Relaxed structures from a DFT study of the aqueous cleavage of the Si-O bond of Si(NH2)(OH)2-OSiH3 (a cluster model of silicon oxynitride) by acid hydrolysis with H3O⁺; 3 further explicit waters

They can include metastable forms and fragments. Learned potentials proposed many of the starting structures.

The reactants' complex (16 H, 1 N, 7 O and 2 Si atoms, charge +1, singlet), relaxed in B3LYP-D4 in a continuum of water:
26
pbc="F F F"
N -1.643 -0.474 0.969
Si -0.175 0.61 1.135
O 1.075 -0.382 1.334
O -0.187 1.554 -0.167
O -0.407 1.469 2.464
Si -0.835 2.825 3.309
O -1.049 -1.774 -1.473
O 0.131 0.45 -2.547
O 2.602 -0.632 -2.48
O 1.469 -2.236 -0.525
H 1.723 -3.13 -0.249
H -2.524 0.054 0.922
H 1.28 -1.098 0.665
H -0.054 1.184 -1.09
H -0.498 4.027 2.514
H -2.292 2.779 3.573
H -0.082 2.819 4.582
H -0.061 0.969 -3.343
H -0.773 -1.022 -2.05
H -1.635 -2.334 -2.005
H -1.579 -1.038 0.085
H 1.074 0.14 -2.625
H 2.355 -1.265 -1.766
H 3.27 -0.052 -2.083
H 0.555 -2.303 -0.896
H -1.74 -1.141 1.746

The products' complex (16 H, 1 N, 7 O and 2 Si atoms, charge +1, singlet), relaxed in B3LYP-D4 in a continuum of water:
26
pbc="F F F"
N -1.188 -1.827 -0.68
Si -1.415 -0.432 -1.839
O 0.046 -0.108 -2.432
O -2.392 -1.066 -2.958
O 0.7 -0.749 1.207
Si 1.444 -1.541 2.47
O 1.896 0.68 -0.694
O -2.136 0.733 -0.994
O 1.102 3.066 0.238
O -0.945 1.5 1.254
H -0.53 -1.554 0.088
H -0.786 -2.661 -1.129
H -1.5 1.666 2.032
H -2.677 -0.564 -3.737
H 2.217 -0.585 3.299
H 2.355 -2.594 1.958
H 0.355 -2.148 3.266
H 1.722 1.621 -0.412
H -0.422 0.69 1.453
H 2.838 0.618 -0.915
H -1.732 1.088 -0.151
H -2.064 -2.126 -0.231
H 0.303 2.667 0.652
H 0.764 3.665 -0.445
H 0.779 0.228 -1.84
H 1.267 -0.267 0.539

An intermediate (16 H, 1 N, 7 O and 2 Si atoms, charge +1, singlet), relaxed in B3LYP-D4 in a continuum of water:
26
pbc="F F F"
N -1.775 -1.958 1.585
Si -0.817 -0.468 0.826
O -1.694 0.527 1.817
O -1.362 -0.912 -0.659
O 0.615 -1.091 1.326
Si 2 -0.95 2.191
O 2.059 0.44 -1.551
O 0.106 1.057 0.153
O -1.335 2.524 -1.458
O -0.397 0.385 -2.905
H -2.786 -1.899 1.423
H -1.463 -2.849 1.186
H -1.468 1.468 1.817
H -1.049 -0.439 -1.465
H 2.446 0.464 2.237
H 3.042 -1.777 1.539
H 1.777 -1.435 3.575
H -0.446 1.71 -0.388
H 2.523 -0.396 -1.381
H 2.757 1.099 -1.693
H -1.642 -2.025 2.599
H 0.902 0.847 -0.414
H -1.103 1.932 -2.209
H -0.972 3.393 -1.689
H 0.558 0.375 -2.679
H -0.476 -0.022 -3.781

An intermediate (16 H, 1 N, 7 O and 2 Si atoms, charge +1, singlet), relaxed in B3LYP-D4 in a continuum of water:
26
pbc="F F F"
N -1.074 -1.844 1.835
Si 0.126 -0.345 1.435
O -1.275 0.505 1.072
O 0.684 -0.53 2.993
O 0.789 -1.289 0.251
Si 1.835 -1.412 -1.003
O 1.111 1.097 1.1
O -2.331 -0.248 -1.368
O 0.849 2.468 -0.944
O -0.536 1.275 -2.662
H -0.55 -2.683 2.103
H -1.72 -1.639 2.604
H -1.159 1.454 0.915
H 1.316 0.136 3.301
H 1.096 -1.314 -2.285
H 2.504 -2.733 -0.927
H 2.863 -0.342 -0.955
H -3.252 0.033 -1.478
H 0.957 1.875 -0.055
H 2.062 1.022 1.273
H -1.648 -2.102 1.027
H -2.09 -0.004 -0.445
H 0.26 1.956 -1.654
H 0.388 3.292 -0.709
H -1.222 0.693 -2.231
H 0.018 0.68 -3.192

An intermediate (16 H, 1 N, 7 O and 2 Si atoms, charge +1, singlet), relaxed in B3LYP-D4 in a continuum of water:
26
pbc="F F F"
N -2.734 -0.819 -2.075
Si -1.029 -0.701 -1.168
O -0.42 0.005 -2.537
O -1.733 0.223 -0.01
O 0.663 -0.614 -0.325
Si 1.438 -1.836 0.558
O 1.718 1.646 -0.409
O -0.893 -2.34 -0.963
O 1.612 2.564 2.138
O -0.496 0.738 2.337
H -3.071 0.112 -2.344
H -3.468 -1.231 -1.488
H -1.129 1.071 2.99
H -1.228 0.432 0.818
H 2.585 -1.149 1.193
H 1.92 -2.892 -0.354
H 0.526 -2.375 1.584
H 2.632 1.61 -0.732
H 0.224 1.407 2.314
H 1.763 2.03 0.504
H -1.637 -2.926 -1.161
H -2.694 -1.373 -2.937
H 1.412 3.507 2.257
H 2.376 2.39 2.712
H 0.53 0.189 -2.562
H 1.131 0.332 -0.342
